Relaxed point defects in BaCa4Cu2N4 (P4/ncc)

Each is one defect in a periodic cell, named by the atoms that it adds and removes. Nearby atoms may have rearranged, and its site needn't be the most stable one. Unless it was free, the lattice is the bulk crystal's, which may come from another functional.

One N vacancy (Ba8Ca32Cu16N31, charge +1), loosely relaxed in r2SCAN:
87
Lattice="8.2294 8.2294 0 -8.2294 8.2294 0 0 0 12.4182" pbc="T T T"
Ca -3.044 3.435 1.079
Ca -4.8 7.139 1.086
Ca 3.437 7.159 1.097
Ca -1.09 8.907 1.099
Ca 7.15 8.922 1.087
Ca -3.013 11.644 1.113
Ca 0.679 13.424 1.087
N -0.562 3.153 1.225
N 3.099 4.692 1.278
Ca 0.749 5.19 1.256
N 1.005 7.615 1.262
N -7.203 7.667 1.271
N -3.549 9.249 1.283
N 4.69 9.254 1.274
N -0.557 11.304 1.291
N 3.081 12.907 1.275
Ba -6.153 10.249 1.942
Ba 2.057 10.306 1.984
Cu -0.782 3.331 3.07
Cu 3.309 4.91 3.109
Cu -7.431 7.434 3.091
Cu 0.798 7.431 3.103
Cu -3.318 9.027 3.105
Cu 4.912 9.027 3.095
Cu -0.796 11.542 3.109
Cu 3.315 13.142 3.093
Ba -2.078 6.18 4.271
Ba -2.045 14.406 4.266
N -1.003 3.536 4.891
N -4.686 5.137 4.91
N 3.53 5.125 4.923
N 0.58 7.22 4.915
N -3.098 8.804 4.922
N 5.13 8.805 4.913
N -1.025 11.773 4.924
N 0.572 15.436 4.909
Ca -0.69 1.07 5.116
Ca 1.072 4.81 5.146
Ca -5.195 7.543 5.115
Ca 3.044 7.536 5.126
Ca -0.698 9.312 5.127
Ca -3.428 11.267 5.131
Ca 4.804 11.266 5.108
Ca 1.077 13.033 5.116
Ca -1.084 3.419 7.291
Ca -4.808 5.192 7.283
Ca 3.43 5.187 7.303
Ca 0.685 7.168 7.303
Ca -3.045 8.924 7.296
Ca 5.187 8.913 7.29
Ca -1.079 11.66 7.296
Ca 0.68 15.38 7.287
N -0.574 1.023 7.491
N 3.096 7.643 7.501
N -5.149 7.666 7.492
N -0.579 9.251 7.501
N -3.543 11.327 7.511
N 4.691 11.325 7.482
N 1.023 12.913 7.49
N 0.995 4.707 7.563
Ba 2.059 10.294 8.134
Ba 2.054 2.063 8.195
Cu -4.919 7.426 9.299
Cu 3.279 7.412 9.324
Cu -0.802 9.027 9.317
Cu 7.418 9.028 9.302
Cu -3.295 11.542 9.324
Cu 4.913 11.543 9.3
Cu 0.801 13.144 9.306
Cu 0.847 4.873 9.391
Ba -2.136 6.198 10.434
Ba -2.021 14.411 10.429
N -3.086 3.543 11.119
N -4.656 7.183 11.118
N 3.483 7.196 11.146
N -1.028 8.785 11.137
N 7.187 8.804 11.129
N -3.057 11.778 11.147
N 0.561 13.38 11.125
Ca -0.732 2.98 11.291
Ca 3.156 4.788 11.347
Ca -7.145 7.55 11.323
Ca 1.074 7.619 11.336
Ca -3.435 9.324 11.336
Ca 4.78 9.295 11.324
Ca -0.678 11.267 11.335
Ca 3.011 13.007 11.324

One Ba vacancy (Ba7Ca32Cu16N32, charge -2), relaxed in r2SCAN:
87
Lattice="8.2294 8.2294 0 -8.2294 8.2294 0 0 0 12.4182" pbc="T T T"
Ca -3.104 3.493 1.078
Ca 0.887 5.027 1.148
Ca 3.499 7.218 1.079
Ca -4.998 7.313 1.149
Ca -1.008 8.846 1.08
Ca 7.318 9.115 1.149
Ca -3.201 11.456 1.148
Ca 0.622 13.351 1.078
N -0.753 3.311 1.271
N 3.314 4.867 1.271
N -7.425 7.474 1.269
N 1.097 7.617 1.276
N -3.359 9.031 1.27
N 4.729 9.321 1.276
N -0.607 11.248 1.278
N 3.023 12.954 1.276
Ba 2.058 10.286 1.945
Cu -0.854 3.381 3.096
Cu 3.383 4.968 3.096
Cu 0.846 7.394 3.087
Cu -3.26 8.962 3.095
Cu 4.949 9.072 3.087
Cu -0.832 11.499 3.088
Cu 3.273 13.175 3.087
Cu 0.735 15.603 3.094
Ba -2.056 6.174 4.191
Ba -2.056 14.4 4.19
N -1.024 3.558 4.944
N 3.56 5.138 4.944
N -4.702 5.158 4.906
N 0.589 7.181 4.906
N -3.09 8.785 4.942
N 5.161 8.816 4.906
N -1.047 11.754 4.907
N 0.557 15.433 4.942
Ca -0.644 1.104 5.089
Ca 1.108 4.757 5.089
Ca 3.063 7.53 5.102
Ca -5.218 7.582 5.088
Ca -0.697 9.281 5.102
Ca -3.47 11.238 5.09
Ca 4.812 11.288 5.101
Ca 1.054 13.04 5.101
Ca -1.072 3.45 7.29
Ca -4.818 5.207 7.271
Ca 3.452 5.188 7.288
Ca 0.705 7.136 7.272
Ca -3.041 8.894 7.288
Ca 5.21 8.933 7.271
Ca -1.093 11.639 7.272
Ca 0.665 15.384 7.288
N -0.566 1.045 7.483
N 1.046 4.682 7.483
N -5.16 7.661 7.482
N 3.103 7.67 7.471
N -0.558 9.241 7.471
N -3.546 11.299 7.483
N 4.674 11.331 7.469
N 1.014 12.9 7.47
Ba 2.058 2.057 8.203
Ba 2.056 10.286 8.155
Cu -0.805 0.833 9.308
Cu -3.344 3.354 9.287
Cu 0.836 4.92 9.308
Cu -4.947 7.423 9.307
Cu 3.358 7.459 9.288
Cu -0.769 8.988 9.289
Cu -3.309 11.51 9.308
Cu 0.76 13.113 9.287
Ba -2.055 6.172 10.617
Ba -2.055 14.399 10.619
N -3.138 3.584 11.103
N 0.659 5.114 11.132
N -4.768 7.229 11.132
N 3.588 7.253 11.105
N -0.975 8.757 11.105
N 7.233 8.884 11.133
N -3.113 11.688 11.133
N 0.53 13.317 11.103
Ca 1.124 7.494 11.338
Ca 4.852 9.351 11.339
Ca -0.734 11.221 11.34
Ca 2.994 13.078 11.339
Ca -0.687 3.105 11.354
Ca 3.108 4.803 11.354
Ca -7.218 7.538 11.351
Ca -3.424 9.238 11.352

One Ba vacancy (Ba7Ca32Cu16N32, charge -1, atomic moments summing to 0.8 μB), relaxed in r2SCAN:
87
Lattice="8.2294 8.2294 0 -8.2294 8.2294 0 0 0 12.4182" pbc="T T T"
Ca -3.117 3.497 1.074
Ca 0.895 5.027 1.146
Ca 3.5 7.231 1.074
Ca -5.006 7.317 1.146
Ca -0.998 8.843 1.074
Ca 7.319 9.122 1.146
Ca -3.202 11.448 1.147
Ca 0.621 13.341 1.074
N -0.754 3.322 1.277
N 3.322 4.869 1.276
N -7.435 7.474 1.276
N 1.097 7.607 1.278
N -3.358 9.021 1.278
N 4.743 9.321 1.28
N -0.621 11.249 1.278
N 3.022 12.967 1.276
Ba 2.059 10.286 1.937
Cu -0.849 3.381 3.094
Cu -4.956 4.955 3.086
Cu 3.384 4.963 3.094
Cu 0.843 7.387 3.088
Cu -3.264 8.961 3.096
Cu 4.957 9.072 3.089
Cu -0.84 11.5 3.087
Cu 0.735 15.607 3.093
Ba -2.057 6.175 4.2
Ba -2.055 14.4 4.196
N -1.009 3.547 4.932
N 3.549 5.124 4.933
N -4.701 5.162 4.904
N 0.587 7.179 4.906
N -3.102 8.795 4.934
N 5.165 8.815 4.907
N -1.049 11.758 4.904
N 0.57 15.446 4.931
Ca -0.649 1.098 5.097
Ca 1.106 4.764 5.096
Ca 3.061 7.535 5.104
Ca -5.214 7.577 5.096
Ca -0.69 9.284 5.102
Ca -3.465 11.239 5.098
Ca 4.804 11.287 5.103
Ca 1.056 13.034 5.104
Ca -1.078 3.442 7.301
Ca -4.818 5.205 7.275
Ca 3.445 5.192 7.299
Ca 0.706 7.138 7.276
Ca -3.036 8.899 7.3
Ca 5.206 8.932 7.277
Ca -1.091 11.638 7.276
Ca 0.673 15.38 7.299
N -0.564 1.035 7.487
N 1.035 4.68 7.486
N -5.151 7.661 7.485
N 3.106 7.665 7.47
N -0.562 9.237 7.469
N -3.547 11.306 7.488
N 4.68 11.334 7.469
N 1.01 12.905 7.47
Ba -6.169 10.284 8.212
Ba 2.057 10.287 8.159
Cu -0.798 0.832 9.31
Cu -3.34 3.356 9.288
Cu 0.834 4.913 9.31
Cu -4.945 7.429 9.31
Cu 3.359 7.455 9.288
Cu -0.773 8.986 9.287
Cu -3.315 11.511 9.312
Cu 0.758 13.117 9.288
Ba -2.056 6.172 10.603
Ba -2.056 14.399 10.604
N -3.135 3.587 11.104
N 0.662 5.102 11.135
N -4.774 7.241 11.135
N 3.59 7.251 11.104
N -0.976 8.754 11.104
N 7.243 8.887 11.135
N -3.124 11.682 11.137
N 0.528 13.32 11.104
Ca -0.692 3.103 11.336
Ca 3.107 4.807 11.336
Ca -7.216 7.534 11.335
Ca 1.125 7.493 11.335
Ca -3.42 9.239 11.339
Ca 4.853 9.352 11.335
Ca -0.735 11.22 11.333
Ca 2.993 13.081 11.333

One Ca vacancy (Ba8Ca31Cu16N32, charge -2), relaxed in r2SCAN:
87
Lattice="8.2294 8.2294 0 -8.2294 8.2294 0 0 0 12.4182" pbc="T T T"
Ca -3.053 3.403 1.098
Ca -4.856 7.243 1.098
Ca 7.106 8.835 1.09
Ca -1.049 8.941 1.114
Ca -2.977 11.623 1.084
Ca 0.706 13.424 1.085
Ca 3.355 7.156 1.153
N -0.688 2.881 1.299
N 3.378 4.753 1.327
N -7.244 7.636 1.267
N -3.511 9.243 1.277
N 4.651 9.236 1.301
N -0.545 11.349 1.281
N 3.122 13.003 1.275
N 1.106 7.953 1.365
Ba 1.923 2.404 1.776
Ba 2.082 10.329 2.029
Cu -0.869 3.238 3.083
Cu 3.44 4.944 3.133
Cu -4.904 4.971 3.097
Cu -7.418 7.453 3.089
Cu 0.835 7.516 3.114
Cu -3.327 9.042 3.094
Cu 4.913 9.03 3.12
Cu -0.781 11.556 3.106
Ba -1.971 6.152 4.101
Ba -2.039 14.411 4.249
N -1.047 3.564 4.9
N -4.684 5.141 4.924
N 0.566 7.176 4.931
N -3.07 8.805 4.916
N 5.147 8.807 4.941
N -0.996 11.76 4.926
N 0.596 15.456 4.92
Ca 1.108 4.803 5.034
N 3.591 5.175 4.958
Ca -0.677 1.091 5.104
Ca -5.159 7.549 5.1
Ca 3.039 7.547 5.136
Ca -0.671 9.277 5.12
Ca -3.416 11.271 5.105
Ca 4.808 11.282 5.121
Ca 1.087 13.05 5.119
Ca -1.051 3.448 7.268
Ca -4.792 5.187 7.293
Ca 3.445 5.189 7.292
Ca 0.688 7.105 7.287
Ca -3.024 8.902 7.289
Ca 5.195 8.915 7.305
Ca -1.065 11.644 7.296
Ca 0.692 15.399 7.289
N 1.089 4.634 7.352
N -0.566 1.037 7.483
N -5.128 7.647 7.477
N 3.085 7.668 7.516
N -0.555 9.239 7.508
N -3.523 11.301 7.473
N 4.697 11.319 7.492
N 1.026 12.925 7.487
Ba 2.061 2.067 8.147
Ba 2.055 10.254 8.198
Cu 0.818 4.847 9.178
Cu -4.917 7.431 9.3
Cu 3.274 7.422 9.348
Cu -0.78 8.993 9.333
Cu 7.413 9.02 9.304
Cu -3.311 11.524 9.297
Cu 4.911 11.54 9.314
Cu 0.794 13.142 9.307
Ba -2.027 6.128 10.526
Ba 6.102 6.141 10.538
N 0.544 5.042 10.939
N -3.123 3.528 11.136
N -4.732 7.24 11.122
N 7.155 8.767 11.109
N -3.111 11.739 11.113
N 0.574 13.346 11.126
N 3.482 7.182 11.163
N -1.01 8.76 11.15
Ca -7.192 7.538 11.317
Ca -3.412 9.283 11.332
Ca -0.668 11.246 11.328
Ca 3.051 13.066 11.342
Ca -0.69 3.052 11.41
Ca 2.962 4.801 11.446
Ca 4.753 9.294 11.353
Ca 1.012 7.369 11.511

One Ca vacancy (Ba8Ca31Cu16N32, charge -1, atomic moments summing to 0.8 μB), loosely relaxed in r2SCAN:
87
Lattice="8.2294 8.2294 0 -8.2294 8.2294 0 0 0 12.4182" pbc="T T T"
Ca -3.067 3.413 1.094
Ca -4.853 7.235 1.097
Ca 3.365 7.161 1.148
Ca 7.112 8.832 1.086
Ca -1.057 8.937 1.115
Ca -2.974 11.626 1.086
Ca 0.701 13.424 1.084
N -0.689 2.898 1.32
N 3.37 4.75 1.338
N -7.241 7.641 1.27
N -3.522 9.248 1.281
N 4.666 9.241 1.3
N -0.549 11.344 1.28
N 3.119 13 1.278
N 1.103 7.938 1.369
Ba 1.952 2.36 1.773
Ba 2.074 10.333 2.015
Cu -0.86 3.248 3.092
Cu 3.432 4.94 3.136
Cu -4.899 4.972 3.097
Cu -7.417 7.454 3.09
Cu 0.836 7.507 3.114
Cu -3.331 9.045 3.095
Cu 4.915 9.029 3.119
Cu -0.784 11.556 3.104
Ba -1.989 6.178 4.109
Ba -2.027 14.406 4.253
N -1.033 3.553 4.898
N -4.675 5.146 4.922
N 0.569 7.182 4.928
N -3.072 8.807 4.915
N 5.148 8.811 4.938
N -1 11.766 4.924
N 0.596 15.452 4.918
Ca 1.104 4.811 5.023
N 3.571 5.161 4.954
Ca -0.671 1.077 5.111
Ca -5.166 7.553 5.101
Ca 3.042 7.554 5.133
Ca -0.668 9.288 5.117
Ca -3.415 11.264 5.107
Ca 4.801 11.282 5.121
Ca 1.093 13.042 5.116
Ca -1.061 3.432 7.282
N 1.068 4.646 7.348
Ca -4.792 5.191 7.298
Ca 3.44 5.183 7.303
Ca 0.688 7.122 7.289
Ca -3.021 8.905 7.296
Ca 5.196 8.917 7.31
Ca -1.062 11.647 7.299
Ca 0.696 15.389 7.295
N -0.561 1.032 7.485
N -5.125 7.652 7.48
N 3.093 7.655 7.513
N -0.558 9.24 7.509
N -3.521 11.31 7.477
N 4.702 11.324 7.492
N 1.029 12.921 7.487
Ba -6.162 10.282 8.146
Ba 2.054 10.257 8.203
Cu 0.815 4.845 9.166
Cu -3.315 3.314 9.314
Cu -4.914 7.434 9.301
Cu 3.275 7.415 9.346
Cu -0.781 8.993 9.333
Cu 7.42 9.026 9.305
Cu -3.317 11.531 9.3
Cu 0.791 13.143 9.306
Ba -2.04 6.143 10.527
Ba 6.107 6.144 10.536
N 0.555 5.027 10.922
N -3.12 3.531 11.136
N -4.724 7.239 11.12
N -1.01 8.76 11.15
N 7.169 8.779 11.111
N -3.123 11.742 11.115
N 0.567 13.351 11.124
N 3.477 7.179 11.163
Ca -7.183 7.539 11.312
Ca -3.415 9.289 11.328
Ca 4.758 9.291 11.347
Ca -0.672 11.249 11.323
Ca 3.04 13.064 11.336
Ca -0.699 3.045 11.399
Ca 2.968 4.797 11.442
Ca 1.007 7.367 11.505

One Cu vacancy (Ba8Ca32Cu15N32, charge -1), loosely relaxed in r2SCAN:
87
Lattice="8.2294 8.2294 0 -8.2294 8.2294 0 0 0 12.4182" pbc="T T T"
Ca 3.427 7.183 1.029
Ca -3.064 3.423 1.097
Ca 0.724 5.351 1.131
Ca -4.806 7.156 1.096
N 1.102 7.773 1.136
Ca -1.027 8.884 1.053
Ca 7.16 8.938 1.091
Ca -3.027 11.646 1.088
Ca 0.718 13.38 1.101
N -0.562 3.154 1.302
N 3.107 4.708 1.285
N -7.214 7.652 1.285
N -3.539 9.251 1.281
N 4.714 9.256 1.267
N -0.573 11.307 1.297
N 3.107 12.929 1.282
Ba 2.041 2.105 1.933
Ba 1.998 10.128 2.031
Cu -0.793 3.328 3.117
Cu -4.907 4.908 3.104
Cu 3.316 4.915 3.102
Cu -7.434 7.434 3.103
Cu -3.304 9.038 3.094
Cu 4.905 9.022 3.09
Cu -0.807 11.532 3.118
Ba -1.9 6.239 4.176
Ba 6.126 6.188 4.273
N -1.03 3.519 4.94
N -4.702 5.123 4.927
N 3.52 5.128 4.919
N -3.079 8.809 4.915
N 5.079 8.795 4.906
N -1.025 11.765 4.931
N 0.577 15.445 4.921
Ca -0.705 1.071 5.114
N 0.461 7.121 5.07
Ca -5.15 7.513 5.104
Ca 2.881 7.512 5.07
Ca -3.423 11.26 5.116
Ca 4.802 11.293 5.106
Ca 1.071 13.036 5.109
Ca 1.051 4.794 5.176
Ca -0.651 9.248 5.151
Ca -1.083 3.402 7.31
Ca -4.794 5.188 7.289
Ca 3.419 5.189 7.288
Ca -3.03 8.915 7.289
Ca 5.152 8.903 7.263
Ca -1.081 11.675 7.298
Ca 0.701 15.384 7.287
Ca 0.644 7.128 7.361
N -0.603 0.993 7.486
N -5.121 7.649 7.488
N 3.065 7.65 7.462
N -0.563 9.309 7.511
N -3.544 11.322 7.491
N 4.686 11.315 7.491
N 1.022 12.927 7.49
N 1.045 4.615 7.55
Ba 2.051 10.283 8.133
Ba -6.174 10.277 8.17
Cu -0.802 0.802 9.312
Cu -3.317 3.318 9.311
Cu -4.913 7.424 9.311
Cu 3.358 7.433 9.268
Cu -0.829 9.062 9.312
Cu -3.315 11.544 9.312
Cu 0.806 13.141 9.312
Cu 0.798 4.874 9.355
Ba -2.05 6.181 10.491
Ba -2.042 14.401 10.453
N -3.082 3.547 11.129
N -4.698 7.207 11.133
N 3.617 7.184 11.073
N -1.076 8.795 11.112
N 7.237 8.831 11.138
N -3.092 11.775 11.132
N 0.582 13.349 11.135
N 0.578 5.164 11.16
Ca 3.039 4.81 11.335
Ca -7.153 7.528 11.338
Ca 1.104 7.585 11.263
Ca -3.441 9.309 11.333
Ca 4.827 9.314 11.316
Ca -0.685 11.26 11.341
Ca 3.043 13.023 11.339
Ca -0.672 3.076 11.363

One interstitial N atom (Ba8Ca32Cu16N33, charge +1, atomic moments summing to 1.4 μB), loosely relaxed in r2SCAN:
89
Lattice="8.2294 8.2294 0 -8.2294 8.2294 0 0 0 12.4182" pbc="T T T"
Ca -3.291 11.693 1.031
Ca -3.017 3.468 1.078
Ca 0.633 5.231 1.077
Ca -4.744 7.219 1.087
Ca 3.404 7.165 1.084
Ca -1.086 8.916 1.104
Ca 7.148 8.94 1.087
Ca 0.815 13.611 1.081
N 2.972 4.732 1.245
N -0.581 3.105 1.283
N 1.007 7.723 1.295
N -7.144 7.757 1.283
N -3.49 9.294 1.303
N 4.65 9.3 1.274
N -0.677 11.429 1.309
N 3.126 12.968 1.292
N -1.208 12.582 1.7
Ba 2.142 10.288 1.909
Ba 1.989 2.08 2.02
Cu -0.825 3.315 3.106
Cu -4.915 4.936 3.12
Cu 3.263 4.935 3.072
Cu -7.392 7.467 3.111
Cu 0.795 7.451 3.115
Cu 4.905 9.039 3.086
Cu -3.284 9.055 3.128
Cu -0.823 11.424 3.256
Ba -2.037 14.347 4.054
Ba -2.058 6.156 4.271
N -1.03 3.524 4.924
N -4.695 5.126 4.941
N 3.559 5.117 4.883
N 0.584 7.173 4.931
N -3.1 8.792 4.942
N 5.154 8.768 4.889
N 0.564 15.401 4.908
N -0.981 11.683 5.014
Ca -0.7 1.045 5.119
Ca 1.075 4.783 5.114
Ca -5.193 7.533 5.128
Ca 3.058 7.522 5.102
Ca -3.437 11.253 5.143
Ca 4.794 11.254 5.117
Ca -0.679 9.228 5.182
Ca 1.088 13.017 5.163
Ca -1.076 3.412 7.293
Ca -4.797 5.182 7.312
Ca 3.451 5.192 7.276
Ca 0.709 7.131 7.311
Ca -3.058 8.906 7.315
Ca 5.198 8.883 7.281
Ca 0.672 15.375 7.3
Ca -1.079 11.638 7.356
N -0.574 1.014 7.497
N 1.043 4.668 7.485
N -5.149 7.644 7.497
N 3.097 7.644 7.483
N -0.586 9.209 7.544
N -3.538 11.317 7.492
N 4.685 11.295 7.487
N 1.019 12.909 7.534
Ba 2.043 2.059 8.156
Ba 2.076 10.274 8.158
Cu -3.309 3.32 9.299
Cu 0.785 4.924 9.293
Cu -4.916 7.438 9.314
Cu 3.313 7.432 9.303
Cu 7.421 9.031 9.316
Cu -3.335 11.566 9.302
Cu 0.805 13.154 9.348
Cu -0.805 9.062 9.355
Ba -2.05 6.183 10.421
Ba 6.157 6.223 10.539
N -3.077 3.577 11.116
N 0.522 5.203 11.106
N -4.675 7.237 11.137
N 3.521 7.243 11.131
N 7.196 8.819 11.141
N -3.147 11.794 11.12
N -1.009 8.905 11.187
Ca -0.762 11.334 11.215
N 0.584 13.38 11.169
Ca -0.68 3.056 11.319
Ca 2.967 4.849 11.272
Ca -7.128 7.616 11.309
Ca 1.064 7.597 11.327
Ca -3.425 9.324 11.319
Ca 4.784 9.346 11.314
Ca 3.064 13.066 11.321

One interstitial N atom (Ba8Ca32Cu16N33, charge -1), loosely relaxed in r2SCAN:
89
Lattice="8.2294 8.2294 0 -8.2294 8.2294 0 0 0 12.4182" pbc="T T T"
Ca 0.742 13.544 1.047
Ca -3.02 3.432 1.065
Ca 0.644 5.217 1.067
Ca 3.427 7.149 1.075
Ca -4.76 7.184 1.074
Ca 7.159 8.903 1.064
Ca -1.06 9.024 1.138
Ca -3.171 11.714 1.054
N 2.98 4.699 1.225
N -7.134 7.745 1.229
N 4.676 9.269 1.242
N -0.577 3.087 1.256
N 1.021 7.699 1.273
N -3.5 9.248 1.293
N -0.699 11.483 1.297
N 3.141 12.941 1.274
N -1.255 12.744 1.828
Ba 2.079 10.314 1.891
Ba 2.038 2.067 1.965
Cu -0.813 3.298 3.076
Cu -4.907 4.929 3.095
Cu 3.224 4.884 3.06
Cu 0.809 7.425 3.09
Cu -7.354 7.48 3.06
Cu -3.295 9.033 3.114
Cu 4.906 9.045 3.069
Cu -0.74 11.349 3.205
Ba -1.996 14.238 3.908
Ba -2.047 6.177 4.24
N -1.027 3.51 4.896
N -4.69 5.137 4.919
N 3.513 5.07 4.869
N 0.582 7.169 4.915
N -3.085 8.781 4.937
N 5.093 8.835 4.882
N 0.6 15.428 4.86
N -1.014 11.723 4.985
Ca -0.738 1.004 5.07
Ca 1.061 4.782 5.1
Ca -5.179 7.537 5.107
Ca 3.081 7.481 5.068
Ca -0.652 9.278 5.132
Ca -3.409 11.248 5.112
Ca 4.795 11.274 5.096
Ca 1.065 13.016 5.099
Ca 3.452 5.175 7.25
Ca 0.663 15.367 7.244
Ca -1.079 3.397 7.264
Ca -4.796 5.193 7.284
Ca 0.707 7.133 7.28
Ca -3.036 8.91 7.29
Ca 5.181 8.882 7.254
Ca -1.08 11.665 7.303
N -0.59 1 7.458
N 1.031 4.66 7.476
N 3.098 7.628 7.462
N -5.152 7.654 7.481
N -0.568 9.229 7.523
N -3.555 11.298 7.468
N 4.685 11.307 7.471
N 1.046 12.905 7.462
Ba -6.173 10.272 8.115
Ba 2.055 10.282 8.125
Cu -3.313 3.321 9.284
Cu 0.781 4.909 9.285
Cu -4.899 7.44 9.293
Cu 3.309 7.423 9.287
Cu 7.418 9.034 9.282
Cu -0.788 9.076 9.341
Cu -3.342 11.56 9.281
Cu 0.819 13.155 9.276
Ba -2.045 6.199 10.455
Ba 6.169 6.191 10.586
N -3.085 3.565 11.102
N 0.528 5.182 11.098
N -4.657 7.233 11.114
N 3.518 7.239 11.114
N 7.211 8.825 11.109
N -3.146 11.793 11.091
N 0.602 13.39 11.087
N -0.997 8.903 11.172
Ca -0.69 3.053 11.309
Ca 2.983 4.831 11.281
Ca -7.12 7.591 11.281
Ca 1.062 7.591 11.333
Ca -3.408 9.334 11.338
Ca 4.791 9.329 11.303
Ca -0.744 11.353 11.299
Ca 3.059 13.059 11.319

One interstitial N atom (Ba8Ca32Cu16N33, charge -3), loosely relaxed in r2SCAN:
89
Lattice="8.2294 8.2294 0 -8.2294 8.2294 0 0 0 12.4182" pbc="T T T"
Ca -3.008 3.392 1.101
Ca 0.716 5.198 1.102
Ca 3.839 7.012 1.055
Ca -4.806 7.111 1.108
Ca 7.035 8.496 1.06
Ca -1.088 8.922 1.106
Ca -2.909 12.04 1.057
Ca 0.29 13.536 1.06
N -2.047 14.382 1.124
N 3 4.597 1.241
N -7.093 7.719 1.235
N 4.62 9.338 1.231
N -0.487 11.207 1.241
N -0.577 3.141 1.32
N 0.976 7.631 1.321
N -3.522 9.174 1.32
N 3.17 12.911 1.323
Ba -6.168 10.277 1.874
Ba 2.067 10.273 1.864
Cu -0.8 3.316 3.123
Cu -4.895 4.893 3.127
Cu 3.222 4.854 3.07
Cu 0.804 7.418 3.124
Cu -7.325 7.478 3.065
Cu -3.312 9.007 3.124
Cu 4.861 9.119 3.063
Cu -0.739 11.442 3.068
Ba -2.049 14.391 3.932
Ba -2.046 6.158 4.224
N 3.517 5.1 4.878
N 5.118 8.82 4.868
N -0.991 11.729 4.876
N 0.61 15.451 4.871
N -1.041 3.529 4.953
N -4.68 5.141 4.957
N 0.579 7.173 4.953
N -3.065 8.787 4.954
Ca -0.704 1.052 5.067
Ca 1.061 4.778 5.117
Ca -5.166 7.536 5.12
Ca 3.056 7.508 5.068
Ca -0.67 9.273 5.119
Ca -3.398 11.262 5.068
Ca 4.795 11.269 5.119
Ca 1.074 13.044 5.07
Ca -1.071 3.393 7.302
Ca -4.813 5.181 7.305
Ca 3.471 5.184 7.262
Ca 0.711 7.135 7.301
Ca -3.026 8.922 7.303
Ca 5.202 8.867 7.255
Ca -1.075 11.68 7.261
Ca 0.659 15.36 7.255
N -0.568 1.004 7.439
N 3.098 7.641 7.436
N -3.532 11.311 7.437
N 1.028 12.903 7.441
N 1.05 4.662 7.483
N -5.153 7.658 7.489
N -0.55 9.26 7.488
N 4.685 11.286 7.485
Ba -6.168 10.277 8.139
Ba 2.069 10.274 8.14
Cu -0.784 0.792 9.276
Cu 0.793 4.896 9.3
Cu -4.905 7.435 9.307
Cu 3.306 7.423 9.273
Cu -0.777 9.008 9.306
Cu -3.309 11.52 9.273
Cu 4.914 11.54 9.302
Cu 0.82 13.122 9.277
Ba -2.052 6.156 10.53
Ba -2.049 14.386 10.759
N -3.088 3.54 11.114
N 0.568 5.114 11.114
N -4.67 7.206 11.12
N 3.518 7.236 11.082
N -1.003 8.772 11.119
N 7.259 8.818 11.086
N -3.12 11.724 11.083
N 0.615 13.304 11.088
Ca 3.017 4.78 11.32
Ca -7.118 7.528 11.318
Ca 4.802 9.325 11.312
Ca -0.666 11.216 11.32
Ca -0.674 2.996 11.406
Ca 1.113 7.529 11.409
Ca -3.417 9.319 11.409
Ca 3.025 13.017 11.41

One interstitial Ba atom (Ba9Ca32Cu16N32, charge +2), loosely relaxed in r2SCAN:
89
Lattice="8.2294 8.2294 0 -8.2294 8.2294 0 0 0 12.4182" pbc="T T T"
Ca 3.339 7.181 1.046
Ca 7.185 8.98 1.048
Ca -3.089 11.556 1.049
Ca 0.761 13.359 1.049
Ca -3.038 3.417 1.054
Ca 0.677 5.181 1.054
Ca -4.81 7.129 1.054
Ca -1.091 8.896 1.059
N -0.57 3.104 1.238
N 0.988 7.651 1.237
N -3.561 9.202 1.239
N 3.117 12.895 1.24
N 3.123 4.708 1.308
N -7.251 7.605 1.311
N 4.711 9.208 1.31
N -0.616 11.34 1.315
Ba -6.18 10.27 1.913
Ba 2.05 10.272 1.914
Cu -0.813 3.292 3.059
Cu 3.293 4.914 3.133
Cu 0.811 7.411 3.06
Cu -3.33 9.017 3.064
Cu 4.92 9.028 3.134
Cu -0.821 11.514 3.14
Cu 3.303 13.142 3.063
Cu 0.808 15.625 3.135
Ba -2.062 14.384 3.188
Ba -2.064 6.155 4.204
N -1.046 3.503 4.878
N -4.709 5.129 4.883
N 3.675 5.21 4.926
N 0.577 7.174 4.877
N 5.249 8.591 4.912
N -3.091 8.792 4.88
N -1.137 11.906 4.928
N 0.404 15.305 4.922
Ca -0.682 1.023 5.071
Ca 1.048 4.776 5.059
Ca -5.184 7.523 5.06
Ca 3.061 7.523 5.071
Ca -0.693 9.271 5.06
Ca -3.446 11.276 5.076
Ca 4.791 11.271 5.056
Ca 1.038 12.998 5.078
Ba 6.162 6.163 6.317
Ca -1.091 3.393 7.244
Ca -4.813 5.173 7.248
Ca 0.689 7.129 7.245
Ca -3.046 8.899 7.245
Ca 3.265 5.117 7.333
Ca 5.136 9.043 7.334
Ca -1.05 11.488 7.336
Ca 0.832 15.396 7.335
N 0.961 4.644 7.44
N -5.102 7.652 7.438
N -0.56 9.187 7.442
N 4.663 11.342 7.437
N -0.63 0.9 7.457
N 3.173 7.585 7.457
N -3.518 11.375 7.462
N 0.93 12.929 7.463
Ba -6.184 10.262 8.191
Ba 2.045 10.264 8.191
Cu 0.771 4.882 9.273
Cu -4.929 7.41 9.271
Cu 3.366 7.378 9.283
Cu 7.4 8.934 9.284
Cu -0.801 9.01 9.275
Cu 4.918 11.53 9.27
Cu -3.32 11.567 9.289
Cu 0.731 13.129 9.288
Ba -2.063 6.153 10.436
Ba -2.066 14.376 10.579
N -3.093 3.508 11.084
N 0.577 5.121 11.087
N -4.717 7.185 11.085
N 3.518 7.212 11.113
N -1.036 8.8 11.088
N 7.224 8.796 11.115
N -3.129 11.732 11.115
N 0.582 13.317 11.116
Ca -0.687 3.031 11.272
Ca 3.03 4.797 11.323
Ca -7.165 7.506 11.323
Ca 1.055 7.532 11.271
Ca -3.448 9.27 11.273
Ca 4.806 9.285 11.321
Ca -0.712 11.25 11.327
Ca 3.047 13.005 11.272
